Relaxed crystal structures

Ca3Ga2As2S2 (R-3m), relaxed in r2SCAN:
{"group": "R-3m", "cell": {"a": 4.002, "c": 44.72}, "sites": [["Ca", "3a", 0, 0, 0], ["Ca", "6c", 0, 0, 0.2596], ["S", "6c", 0, 0, 0.3703], ["As", "6c", 0, 0, 0.1167], ["Ga", "6c", 0, 0, 0.4728]]}

Li8Ga2As2S3 (P-3m1), relaxed in r2SCAN:
{"group": "P-3m1", "cell": {"a": 4.019, "c": 18.201}, "sites": [["S", "1a", 0, 0, 0], ["Li", "2d", "1/3", "2/3", 0.0451], ["Li", "2c", 0, 0, 0.1355], ["S", "2d", "1/3", "2/3", 0.1806], ["Li", "2d", "2/3", "1/3", 0.2259], ["Li", "2d", "1/3", "2/3", 0.3152], ["As", "2d", "2/3", "1/3", 0.3758], ["Ga", "2c", 0, 0, 0.4332]]}

Sr3Ga2As2S2 (R-3m), relaxed in r2SCAN:
{"group": "R-3m", "cell": {"a": 4.147, "c": 46.753}, "sites": [["Sr", "3a", 0, 0, 0], ["Sr", "6c", 0, 0, 0.2571], ["S", "6c", 0, 0, 0.3715], ["As", "6c", 0, 0, 0.1202], ["Ga", "6c", 0, 0, 0.474]]}

Yb3Ga2As2S2 (R-3m), relaxed in r2SCAN:
{"group": "R-3m", "cell": {"a": 3.96, "c": 43.839}, "sites": [["Yb", "3a", 0, 0, 0], ["Yb", "6c", 0, 0, 0.2606], ["S", "6c", 0, 0, 0.3699], ["As", "6c", 0, 0, 0.1155], ["Ga", "6c", 0, 0, 0.4722]]}

LiSr3GaAs2S2 (P2/m), relaxed in r2SCAN:
{"group": "P2/m", "cell": {"a": 7.442, "b": 4.243, "c": 14.424, "beta": 99.59}, "sites": [["Sr", "1a", 0, 0, 0], ["Sr", "1e", 0.5, 0.5, 0], ["S", "2m", 0.7078, 0, 0.1227], ["S", "2n", 0.2065, 0.5, 0.1228], ["Sr", "2m", 0.4121, 0, 0.2441], ["Sr", "2n", 0.9151, 0.5, 0.2465], ["As", "2m", 0.1168, 0, 0.3879], ["As", "2n", 0.6251, 0.5, 0.3792], ["Ga", "2m", 0.808, 0, 0.4358], ["Li", "2n", 0.3079, 0.5, 0.4397]]}

LiCa3GaAs2S2 (P2/m), relaxed in r2SCAN:
{"group": "P2/m", "cell": {"a": 7.157, "b": 4.095, "c": 13.694, "beta": 99.72}, "sites": [["Ca", "1a", 0, 0, 0], ["Ca", "1e", 0.5, 0.5, 0], ["S", "2m", 0.7067, 0, 0.12], ["S", "2n", 0.2044, 0.5, 0.1201], ["Ca", "2m", 0.4078, 0, 0.2374], ["Ca", "2n", 0.9129, 0.5, 0.2421], ["As", "2m", 0.1168, 0, 0.3799], ["As", "2n", 0.6183, 0.5, 0.3711], ["Ga", "2m", 0.804, 0, 0.4338], ["Li", "2n", 0.3083, 0.5, 0.4374]]}

LiCaGaAsS (R-3m), relaxed in r2SCAN:
{"group": "R-3m", "cell": {"a": 3.999, "c": 44.778}, "sites": [["Li", "6c", 0, 0, 0.315], ["S", "6c", 0, 0, 0.3702], ["Ca", "6c", 0, 0, 0.0738], ["As", "6c", 0, 0, 0.2166], ["Ga", "6c", 0, 0, 0.4728]]}

Ca3Ga2As2S2 (R-3m), relaxed in r2SCANh:
{"group": "R-3m", "cell": {"a": 4.001, "c": 44.67}, "sites": [["Ca", "3a", 0, 0, 0], ["Ca", "6c", 0, 0, 0.2596], ["S", "6c", 0, 0, 0.3703], ["As", "6c", 0, 0, 0.1168], ["Ga", "6c", 0, 0, 0.4728]]}

Ca3Ga2As2S2 (P63/mmc), relaxed in r2SCAN:
{"group": "P6_3/mmc", "cell": {"a": 3.996, "c": 29.89}, "sites": [["Ca", "2a", 0, 0, 0], ["S", "4f", "1/3", "2/3", 0.0553], ["Ca", "4f", "2/3", "1/3", 0.1104], ["As", "4e", 0, 0, 0.1748], ["Ga", "4f", "1/3", "2/3", 0.2091]]}

Ca3Ga2As2S2 (R-3m), relaxed in r2SCAN:
{"group": "R-3m", "cell": {"a": 4.004, "c": 89.422}, "sites": [["Ca", "3a", 0, 0, 0], ["Ca", "3b", 0, 0, 0.5], ["Ca", "6c", 0, 0, 0.2404], ["Ca", "6c", 0, 0, 0.1297], ["As", "6c", 0, 0, 0.3119], ["As", "6c", 0, 0, 0.0714], ["Ga", "6c", 0, 0, 0.3661], ["Ga", "6c", 0, 0, 0.3934], ["S", "6c", 0, 0, 0.4446], ["S", "6c", 0, 0, 0.1851]]}
